Relaxed point defects in WMoO6 (Amm2)

Each is one defect in a periodic cell, named by the atoms that it adds and removes. Nearby atoms may have rearranged, and its site needn't be the most stable one. Unless it was free, the lattice is the bulk crystal's, which may come from another functional.

Sb in place of one Mo atom (Mo7O48SbW8, charge +3), loosely relaxed in r2SCAN:
64
Lattice="-7.3635 5.5122 -5.5589 -7.3635 5.5122 5.5589 7.3635 5.5122 -5.5589" pbc="T T T"
O -0.047 9.628 -9.543
O 1.946 8.423 -8.139
O -1.842 8.31 -7.98
Mo -3.683 8.406 -7.633
Mo -3.684 13.639 -7.614
O 0.082 6.874 -6.773
O 0.045 9.667 -6.719
O 3.678 6.889 -6.469
O -3.679 9.693 -6.518
O -3.685 12.357 -6.495
O -3.68 7.027 -6.449
Sb -3.684 5.519 -5.306
O -5.578 5.523 -5.217
O -1.789 5.519 -5.222
O 1.88 5.506 -5.224
O 5.481 5.503 -5.229
O -5.522 11.009 -5.197
O -1.843 11.012 -5.197
Mo 3.68 5.509 -4.792
Mo -3.684 11.009 -4.727
O 0.044 4.121 -3.978
O -7.422 6.896 -3.976
O 0.051 6.898 -3.977
O -7.346 9.588 -3.932
O -0.02 9.584 -3.937
O -7.331 12.453 -3.938
O 3.68 4.153 -3.695
O 3.686 6.856 -3.687
O -3.68 9.644 -3.683
O -3.683 12.361 -3.666
O -3.686 4.87 -3.379
O -3.678 6.326 -3.426
W -0.029 2.799 -2.824
W -7.347 8.219 -2.82
W -0.02 8.219 -2.821
W -7.339 13.823 -2.825
O -1.949 2.911 -2.577
O -5.438 8.122 -2.557
O -1.927 8.125 -2.552
O 1.841 2.798 -2.418
O -9.214 8.219 -2.408
O 1.849 8.216 -2.412
Mo -3.685 2.771 -1.903
Mo -3.684 8.23 -1.912
O -0.084 1.36 -1.216
O -0.051 4.151 -1.157
O -0.036 6.85 -1.162
O -7.327 6.854 -1.159
O -7.294 9.659 -1.211
O -0.068 9.658 -1.213
O -11.05 9.502 -0.862
O -3.683 9.625 -0.914
O -3.682 6.958 -0.763
O -3.685 4.036 -0.744
W -7.327 11.024 -0.089
W -0.039 11.023 -0.089
W -7.354 5.505 -0.013
W -0.014 5.504 -0.012
O -5.517 5.509 0.433
O -1.849 5.507 0.431
Mo -3.684 5.505 0.888
O -7.401 6.942 1.622
O -3.683 4.17 1.976
O -3.681 6.852 1.962

Sb in place of one Mo atom (Mo7O48SbW8, atomic moments summing to 0.8 μB), loosely relaxed in r2SCAN:
64
Lattice="-7.3635 5.5122 -5.5589 -7.3635 5.5122 5.5589 7.3635 5.5122 -5.5589" pbc="T T T"
O -0.07 9.603 -9.514
O -1.881 8.252 -7.973
O 1.809 8.287 -7.975
Mo -3.683 8.262 -7.537
O -0.035 6.857 -6.736
O -0.03 9.669 -6.727
O 3.69 6.987 -6.514
O -3.683 9.595 -6.459
O -3.683 12.468 -6.451
O -3.672 6.876 -6.427
W -0.01 11.022 -5.591
O 1.869 5.527 -5.273
O 5.49 5.498 -5.264
O -5.511 11.027 -5.204
O -1.856 11.023 -5.203
O -5.596 5.537 -5.081
O -1.775 5.498 -5.079
Sb -3.685 5.512 -4.906
Mo 3.678 5.516 -4.798
Mo -3.685 11.027 -4.74
O -7.461 6.925 -3.95
O 0.073 6.925 -3.951
O 0.089 4.096 -3.95
O -7.367 9.618 -3.948
O 0.006 9.62 -3.948
O -7.373 12.42 -3.945
O 3.667 4.18 -3.693
O 3.688 6.85 -3.69
O -3.671 6.959 -3.652
O -3.686 9.689 -3.67
O -3.681 12.365 -3.672
O -3.701 4.078 -3.645
W -7.377 8.27 -2.808
W 0.01 8.271 -2.809
W -7.374 13.772 -2.809
O 1.875 2.722 -2.399
O -1.816 2.796 -2.435
O -5.55 8.228 -2.434
O -1.814 8.245 -2.422
O -9.243 8.301 -2.402
O 1.877 8.286 -2.412
Mo -3.683 2.852 -2.034
Mo -3.684 8.182 -2.032
Mo -11.048 8.282 -1.978
O 0.003 1.348 -1.177
O 0.025 4.157 -1.167
O -7.391 6.858 -1.174
O 0.021 6.86 -1.171
O -7.378 9.667 -1.174
O 0.026 9.67 -1.175
O -3.691 9.559 -0.958
O -3.683 4.129 -0.883
O -3.679 6.902 -0.884
O -11.059 9.672 -0.874
W 0.004 5.51 -0.031
W -7.354 11.02 -0.031
W -0.016 11.022 -0.032
O -5.519 5.514 0.345
O -1.847 5.509 0.347
Mo -3.684 5.514 0.799
O -7.362 6.911 1.612
O -3.685 4.177 1.889
O -3.682 6.851 1.888
W -7.355 8.262 2.75

Sb in place of one Mo atom (Mo7O48SbW8, charge +2, atomic moments summing to 0.9 μB), loosely relaxed in r2SCAN:
64
Lattice="-7.3635 5.5122 -5.5589 -7.3635 5.5122 5.5589 7.3635 5.5122 -5.5589" pbc="T T T"
O -0.049 9.642 -9.527
W 0.039 8.316 -8.377
O 2.003 8.484 -8.178
O -1.829 8.266 -7.99
Mo -3.696 8.311 -7.694
Mo -3.684 13.582 -7.59
Mo 3.661 8.185 -7.435
O 0.165 6.921 -6.734
O 0.068 9.679 -6.74
O -3.668 12.13 -6.704
O 3.634 6.68 -6.593
O -3.688 9.314 -6.322
W 0.005 11.009 -5.572
Sb -3.701 5.446 -5.439
O -1.81 5.536 -5.348
O 5.48 5.458 -5.262
O -5.5 10.94 -5.241
O -1.86 10.938 -5.239
O 1.871 5.527 -5.092
O -5.565 5.628 -5.142
Mo 3.693 5.553 -4.753
Mo -3.681 10.948 -4.733
O -0.017 4.122 -3.985
O -7.485 6.921 -3.934
O -0.039 6.907 -3.928
O -7.363 9.603 -3.921
O -0.012 9.593 -3.924
O -7.288 12.454 -3.921
O 3.763 7.04 -3.839
O -3.685 12.361 -3.775
O -3.597 6.663 -3.667
O -3.678 9.686 -3.556
O 3.732 4.365 -3.47
O -3.598 5.335 -3.355
W -0.067 2.806 -2.822
W -0.028 8.249 -2.785
W -7.351 8.253 -2.788
O -2.007 2.934 -2.581
O 1.832 2.808 -2.485
O -5.483 8.169 -2.511
O 1.882 8.208 -2.447
O -1.877 8.271 -2.387
O -9.239 8.312 -2.331
Mo -3.699 8.231 -1.892
O -11.097 12.156 -1.348
O -0.103 1.403 -1.183
O -0.053 4.169 -1.187
O -7.245 9.713 -1.194
O 0.054 9.71 -1.183
O -7.36 6.871 -1.131
O -0.002 6.872 -1.127
O -3.691 6.766 -1.001
O -3.771 9.427 -0.665
O -3.694 3.834 -0.606
O -11.149 9.18 -0.535
W -7.316 11.06 -0.06
W -0.003 5.497 -0.013
O -5.519 5.492 0.413
O -1.847 5.483 0.396
Mo -3.681 5.53 0.864
O -7.442 6.937 1.644
O -3.672 7.072 1.642
O -3.682 4.426 2.186
W -7.391 5.549 5.503

V in place of one Mo atom (Mo7O48VW8, charge +1), loosely relaxed in r2SCAN:
64
Lattice="-7.3635 5.5122 -5.5589 -7.3635 5.5122 5.5589 7.3635 5.5122 -5.5589" pbc="T T T"
O 0.244 9.684 -9.49
W 0.07 8.314 -8.369
O -1.806 8.432 -8.156
O 1.884 8.183 -7.865
Mo -3.684 13.722 -7.578
Mo -3.593 8.192 -7.547
O -3.385 6.719 -6.732
O -0.143 6.852 -6.706
O 0.015 9.672 -6.7
O 3.858 6.772 -6.569
O -3.702 12.305 -6.621
O -3.612 9.369 -6.281
W -0.051 5.53 -5.546
W 7.253 5.548 -5.509
O 1.851 5.518 -5.393
O -5.388 5.727 -5.407
O -5.485 10.967 -5.23
O -1.852 11.026 -5.228
O 5.519 5.529 -4.968
V -3.551 5.172 -4.92
O -1.846 5.61 -4.883
Mo 3.577 5.599 -4.734
Mo -3.679 10.989 -4.744
O -4.704 6.514 -4.433
O -7.296 12.479 -3.956
O 0.159 4.115 -3.911
O -7.241 6.959 -3.925
O 0.161 6.954 -3.932
O -0.028 9.644 -3.889
O -7.362 9.657 -3.886
O 3.516 7.08 -3.839
O -3.688 12.413 -3.786
O -3.731 4.161 -3.652
O 3.502 4.43 -3.49
O -3.654 9.765 -3.518
W -7.353 8.292 -2.77
W -0.01 8.275 -2.777
O -1.911 8.14 -2.579
O -1.827 2.817 -2.514
O -9.233 8.185 -2.526
O -5.474 8.386 -2.356
O 1.878 2.637 -2.306
O 1.854 8.389 -2.338
Mo -3.609 2.709 -1.962
Mo -3.666 8.321 -1.894
O -7.34 6.876 -1.157
O 0.016 6.884 -1.164
O -0.155 1.373 -1.11
O -0.004 4.17 -1.142
O -3.707 6.791 -1.1
O -7.546 9.671 -1.094
O -0.072 9.704 -1.092
O -3.616 3.942 -0.763
O -10.925 9.455 -0.759
O -3.502 9.448 -0.628
W -7.36 5.522 -0.014
W 0.005 5.527 -0.017
O -5.498 5.478 0.347
O -1.835 5.547 0.347
Mo -3.68 5.57 0.795
O -7.326 6.92 1.625
O -3.69 7.062 1.662
O -3.648 4.399 2.051
W -7.296 8.263 2.778

V in place of one Mo atom (Mo7O48VW8, charge +3), loosely relaxed in r2SCAN:
64
Lattice="-7.3635 5.5122 -5.5589 -7.3635 5.5122 5.5589 7.3635 5.5122 -5.5589" pbc="T T T"
O 0.005 9.64 -9.52
W 0.051 8.305 -8.368
O 1.972 8.422 -8.138
O -1.841 8.301 -8.004
Mo -3.671 8.372 -7.645
Mo -3.672 13.637 -7.647
Mo 3.692 8.243 -7.446
O 0.046 6.872 -6.747
O 0.046 9.654 -6.709
O -3.651 6.948 -6.457
O -3.667 9.648 -6.522
O 3.691 6.878 -6.415
O -3.664 12.456 -6.43
W 0.008 11.013 -5.568
V -3.792 5.504 -5.473
O -5.499 5.53 -5.263
O -1.865 5.539 -5.215
O 1.847 5.491 -5.184
O 5.477 5.492 -5.173
O -5.497 11.002 -5.22
O -1.851 10.998 -5.208
Mo 3.593 5.489 -4.777
Mo -3.679 10.987 -4.711
O 0.031 4.124 -3.957
O -7.384 6.889 -3.956
O 0.062 6.901 -3.961
O -7.325 9.583 -3.916
O -0.005 9.593 -3.914
O -7.307 12.455 -3.923
O 3.649 4.121 -3.7
O -3.68 9.604 -3.688
O -3.651 6.38 -3.59
O 3.648 6.825 -3.643
O -3.676 12.299 -3.604
O -3.659 5.075 -3.517
W -0.031 2.791 -2.808
W -7.325 8.222 -2.804
W -0.017 8.227 -2.806
O -1.956 2.913 -2.588
O -5.432 8.125 -2.526
O -1.911 8.131 -2.549
O 1.848 2.758 -2.4
O -9.222 8.229 -2.426
O 1.865 8.255 -2.372
Mo -3.668 8.254 -1.917
O -0.101 1.353 -1.182
O -0.038 4.141 -1.151
O -0.018 6.846 -1.161
O -7.345 6.851 -1.156
O -7.351 9.655 -1.182
O -0.079 9.654 -1.172
O -11.015 9.622 -0.886
O -3.667 9.633 -0.9
O -3.671 4.047 -0.79
O -3.658 6.944 -0.812
W -7.44 11.023 -0.058
W -0.001 5.5 -0.012
W -0.113 11.019 -0.05
O -5.513 5.515 0.403
O -1.832 5.504 0.421
Mo -3.678 5.5 0.863
O -7.403 6.939 1.637
O -3.686 4.163 1.947
O -3.675 6.846 1.931

V in place of one Mo atom (Mo7O48VW8, charge +2, atomic moments summing to 0.9 μB), loosely relaxed in r2SCAN:
64
Lattice="-7.3635 5.5122 -5.5589 -7.3635 5.5122 5.5589 7.3635 5.5122 -5.5589" pbc="T T T"
O 0.02 9.635 -9.515
O 2.005 8.419 -8.163
O -1.826 8.274 -8.018
Mo -3.663 8.322 -7.654
Mo -3.667 13.615 -7.637
Mo 3.697 8.208 -7.44
O 0.093 6.883 -6.749
O 0.06 9.654 -6.723
O -3.677 6.881 -6.55
O -3.662 9.584 -6.513
O 3.691 6.823 -6.424
O -3.65 12.414 -6.437
W 0.002 11.003 -5.573
V -3.793 5.477 -5.443
O -5.496 5.537 -5.264
O -1.864 5.554 -5.27
O 5.486 5.481 -5.156
O -1.856 10.944 -5.201
O -5.495 10.961 -5.247
O 1.849 5.487 -5.146
Mo 3.592 5.487 -4.769
Mo -3.686 10.927 -4.721
O 0.01 4.117 -3.969
O -7.376 6.897 -3.934
O 0.043 6.91 -3.947
O -7.325 9.584 -3.929
O 0.026 9.597 -3.918
O -7.285 12.449 -3.933
O 3.661 4.146 -3.668
O -3.659 6.64 -3.689
O -3.7 9.523 -3.714
O 3.661 6.853 -3.646
O -3.691 12.212 -3.593
O -3.667 5.339 -3.464
W -7.319 8.242 -2.79
W -0.009 8.241 -2.795
W -7.297 13.806 -2.812
O -1.985 2.893 -2.612
O -1.867 8.217 -2.467
O 1.833 2.757 -2.425
O -5.478 8.182 -2.438
O -9.233 8.262 -2.409
O 1.872 8.253 -2.351
Mo -3.664 8.253 -1.933
O -0.119 1.368 -1.169
O -0.067 4.141 -1.169
O -0.009 6.841 -1.157
O -7.355 9.674 -1.185
O -0.043 9.675 -1.16
O -7.388 6.847 -1.149
O -3.652 6.884 -0.901
O -3.667 3.993 -0.756
O -11.032 9.558 -0.79
O -3.676 9.585 -0.847
W -7.453 11.035 -0.057
W -0.005 5.488 -0.019
W -0.107 11.032 -0.035
O -5.513 5.519 0.375
O -1.835 5.502 0.42
Mo -3.684 5.501 0.842
O -7.41 6.929 1.633
O -3.685 6.91 1.83
O -3.701 4.23 2.006
W -7.391 8.298 2.741

V in place of one Mo atom (Mo17O108VW18, charge -1), loosely relaxed in r2SCAN:
144
Lattice="-7.3635 8.2683 -8.3383 -7.3635 8.2683 8.3383 7.3635 8.2683 -8.3383" pbc="T T T"
O -0.016 15.126 -15.052
O -1.853 13.777 -13.538
O 1.845 13.793 -13.549
O -0.001 12.373 -12.275
O -0.002 15.182 -12.272
O -3.681 12.446 -12.024
O -3.683 15.133 -12.015
O -3.682 17.941 -12.013
O -3.686 20.629 -12.024
W -0.002 16.537 -11.138
O -1.853 11.028 -10.776
O 1.854 11.035 -10.782
O -1.851 16.536 -10.756
Mo -3.682 11.012 -10.297
Mo 3.682 11.04 -10.333
Mo -3.682 16.536 -10.314
O -0.009 9.629 -9.51
O 0.002 12.426 -9.499
O -0.002 15.135 -9.494
O 3.684 9.699 -9.258
O 3.681 12.384 -9.251
O -3.68 9.685 -9.231
O -3.683 12.375 -9.231
O -3.681 15.193 -9.237
O -3.684 17.88 -9.237
W -0.001 13.778 -8.363
O -5.512 8.273 -7.973
O -1.853 8.267 -7.98
O 1.852 8.27 -7.997
O 5.512 8.268 -7.996
O -5.515 13.781 -7.984
O -1.85 13.78 -7.984
O 1.852 13.783 -7.986
O -5.516 19.293 -7.984
V -3.697 8.27 -7.477
Mo 3.674 8.268 -7.548
Mo -3.682 13.77 -7.54
Mo -3.683 19.303 -7.54
O 0.018 6.858 -6.716
O -7.382 9.679 -6.712
O 0.016 9.678 -6.716
O -7.365 12.386 -6.719
O 0 12.385 -6.721
O -7.367 15.183 -6.721
O 0.002 15.182 -6.72
O -7.368 17.891 -6.721
O -7.365 20.687 -6.719
O 3.68 6.921 -6.465
O -3.687 6.958 -6.459
O -3.684 9.587 -6.463
O 3.679 9.616 -6.465
O -3.681 12.431 -6.463
O -3.683 15.119 -6.465
O -3.682 17.955 -6.463
O -3.683 20.643 -6.464
W -7.368 11.031 -5.581
W 0.002 11.029 -5.584
W -7.366 16.537 -5.585
W -7.368 22.043 -5.582
O -1.847 5.53 -5.217
O 1.851 5.507 -5.198
O -9.217 11.031 -5.198
O -5.52 11.009 -5.211
O -1.845 11.01 -5.213
O 1.851 11.03 -5.199
O -9.218 16.537 -5.211
O -5.513 16.537 -5.217
O -1.853 16.537 -5.216
Mo 3.681 5.521 -4.758
Mo -3.682 5.559 -4.783
Mo -3.683 10.976 -4.784
Mo 3.68 11.015 -4.757
Mo -3.683 16.536 -4.768
O -0.003 4.104 -3.937
O 0.001 6.914 -3.935
O -7.368 9.623 -3.933
O 0.001 9.621 -3.936
O -7.364 12.433 -3.935
O -0.001 12.433 -3.937
O -7.366 15.143 -3.946
O -0.001 15.143 -3.945
O -7.364 17.931 -3.946
O -3.678 4.202 -3.71
O -3.683 6.88 -3.677
O -3.681 9.656 -3.677
O -3.684 12.334 -3.71
O -11.046 15.198 -3.678
O -3.682 15.193 -3.691
O -11.047 17.879 -3.681
O -3.683 17.881 -3.692
W 0.001 8.268 -2.801
W -7.369 13.795 -2.802
W 0.003 13.793 -2.802
W -7.368 19.28 -2.802
O -1.853 2.765 -2.443
O 1.85 2.758 -2.435
O -5.517 8.269 -2.416
O -1.848 8.268 -2.416
O 1.849 8.268 -2.418
O -9.217 13.779 -2.436
O -5.511 13.772 -2.444
O -1.854 13.771 -2.443
O 1.85 13.78 -2.435
Mo -3.682 8.268 -1.978
Mo -11.047 13.793 -1.957
Mo -3.683 13.764 -1.995
O 0.005 1.36 -1.168
O -0.001 4.157 -1.16
O 0 6.866 -1.157
O -7.366 9.669 -1.155
O 0 9.67 -1.157
O -7.364 12.378 -1.161
O -0.003 12.379 -1.161
O -7.371 15.175 -1.171
O 0.008 15.177 -1.166
O -3.681 6.925 -0.899
O -3.683 9.613 -0.9
O -11.045 12.432 -0.89
O -3.682 12.423 -0.911
O -11.048 15.121 -0.891
O -3.683 15.107 -0.921
W -0.001 5.509 -0.024
W -7.365 11.028 -0.024
W -0.001 11.028 -0.024
W -14.682 16.538 -0.022
W -7.426 16.537 -0.025
O -1.852 5.513 0.352
O -9.214 11.025 0.354
O -5.513 11.023 0.352
O -1.853 11.023 0.352
Mo -3.682 5.51 0.799
Mo -3.683 11.026 0.798
O -7.363 9.623 1.619
O -7.363 12.419 1.618
O -3.681 4.168 1.876
O -3.683 6.854 1.877
O -3.682 9.683 1.877
O -3.683 12.369 1.875
W -7.364 8.269 2.754
W -7.361 13.776 2.754
O -5.511 8.269 3.127
Mo -3.683 8.268 3.58
O -7.363 9.662 4.393
W -7.36 11.013 5.536

V in place of one Mo atom (Mo17O108VW18, atomic moments summing to 0.8 μB), loosely relaxed in r2SCAN:
144
Lattice="-7.3635 8.2683 -8.3383 -7.3635 8.2683 8.3383 7.3635 8.2683 -8.3383" pbc="T T T"
O -0.012 15.134 -15.059
O 1.847 13.797 -13.557
O -1.853 13.781 -13.547
O -0.001 12.378 -12.282
O -0.002 15.182 -12.279
O -3.68 12.44 -12.02
O -3.683 15.128 -12.021
O -3.682 17.95 -12.02
O -3.685 20.637 -12.02
W -0.002 16.537 -11.145
O -1.85 11.021 -10.767
O 1.85 11.029 -10.775
O -1.852 16.537 -10.766
Mo -3.682 11.007 -10.295
Mo 3.682 11.034 -10.331
Mo -3.682 16.535 -10.315
O -0.014 9.625 -9.499
O 0.002 12.426 -9.501
O -0.002 15.136 -9.501
O 3.684 9.691 -9.252
O 3.681 12.376 -9.251
O -3.68 9.678 -9.225
O -3.684 12.367 -9.231
O -3.681 15.193 -9.238
O -3.684 17.88 -9.24
W -0.001 13.781 -8.368
O -5.504 8.272 -7.97
O -1.862 8.268 -7.973
O 1.848 8.269 -8.003
O 5.514 8.267 -8
O -5.516 13.78 -7.985
O -1.849 13.779 -7.985
O 1.851 13.781 -7.987
O -5.515 19.294 -7.987
Mo 3.675 8.269 -7.551
V -3.694 8.268 -7.49
Mo -3.682 13.773 -7.539
Mo -3.683 19.299 -7.539
O 0.013 6.866 -6.723
O -7.376 9.667 -6.72
O 0.01 9.666 -6.722
O -7.366 12.376 -6.72
O 0 12.375 -6.722
O -7.367 15.182 -6.721
O 0.002 15.182 -6.721
O -7.368 17.891 -6.723
O -7.365 20.694 -6.721
O 3.68 6.925 -6.471
O -3.686 6.957 -6.47
O -3.685 9.589 -6.473
O 3.678 9.616 -6.47
O -3.681 12.432 -6.461
O -3.683 15.12 -6.462
O -3.682 17.954 -6.461
O -3.683 20.642 -6.464
W -7.369 11.025 -5.585
W 0.003 11.024 -5.586
W -7.366 16.538 -5.588
W -7.368 22.047 -5.586
O -1.848 5.532 -5.224
O 1.852 5.511 -5.207
O -9.217 11.025 -5.207
O -5.517 11.005 -5.221
O -1.848 11.005 -5.222
O 1.851 11.025 -5.207
O -9.216 16.536 -5.206
O -5.515 16.536 -5.211
O -1.851 16.536 -5.211
Mo -3.682 5.548 -4.782
Mo 3.681 5.513 -4.758
Mo -3.683 10.988 -4.783
Mo 3.681 11.024 -4.758
Mo -3.683 16.536 -4.765
O -0.003 4.11 -3.944
O 0.001 6.913 -3.941
O -7.367 9.623 -3.942
O 0 9.623 -3.943
O -7.363 12.425 -3.943
O -0.002 12.424 -3.944
O -7.366 15.135 -3.942
O -0.002 15.135 -3.941
O -7.364 17.936 -3.941
O -3.679 4.194 -3.705
O -3.683 6.872 -3.684
O -3.681 9.666 -3.684
O -3.684 12.344 -3.706
O -11.046 15.196 -3.674
O -3.682 15.192 -3.687
O -11.047 17.879 -3.677
O -3.683 17.881 -3.688
W 0 8.268 -2.807
W -7.369 13.784 -2.805
W 0.002 13.783 -2.805
W -7.369 19.289 -2.805
O -1.851 2.76 -2.436
O 1.848 2.753 -2.427
O -5.514 8.269 -2.426
O -1.85 8.269 -2.425
O 1.851 8.269 -2.428
O -9.215 13.785 -2.426
O -5.515 13.777 -2.436
O -1.851 13.776 -2.437
O 1.848 13.786 -2.426
Mo -3.682 8.267 -1.978
Mo -11.046 13.8 -1.956
Mo -3.683 13.772 -1.993
O 0.009 1.356 -1.159
O -0.002 4.158 -1.163
O -0.001 6.867 -1.163
O -7.365 9.669 -1.162
O 0 9.669 -1.163
O -7.364 12.378 -1.165
O -0.003 12.378 -1.165
O -7.379 15.175 -1.16
O 0.014 15.176 -1.158
O -3.681 6.925 -0.9
O -3.684 9.612 -0.902
O -11.046 12.443 -0.892
O -3.682 12.432 -0.913
O -11.048 15.133 -0.886
O -3.683 15.116 -0.915
W -0.001 5.513 -0.029
W -7.365 11.024 -0.029
W -0.001 11.024 -0.029
W -14.691 16.537 -0.015
W -7.413 16.537 -0.016
O -5.513 11.025 0.349
O -1.853 11.025 0.349
O -1.852 5.512 0.352
O -9.214 11.026 0.351
Mo -3.682 5.511 0.8
Mo -3.683 11.024 0.8
O -7.364 9.623 1.616
O -7.363 12.426 1.616
O -3.681 4.167 1.877
O -3.683 6.853 1.879
O -3.682 9.683 1.88
O -3.683 12.369 1.874
W -7.364 8.269 2.75
W -7.361 13.779 2.751
O -5.513 8.268 3.132
Mo -3.683 8.268 3.584
O -7.363 9.668 4.397
W -7.36 11.022 5.532
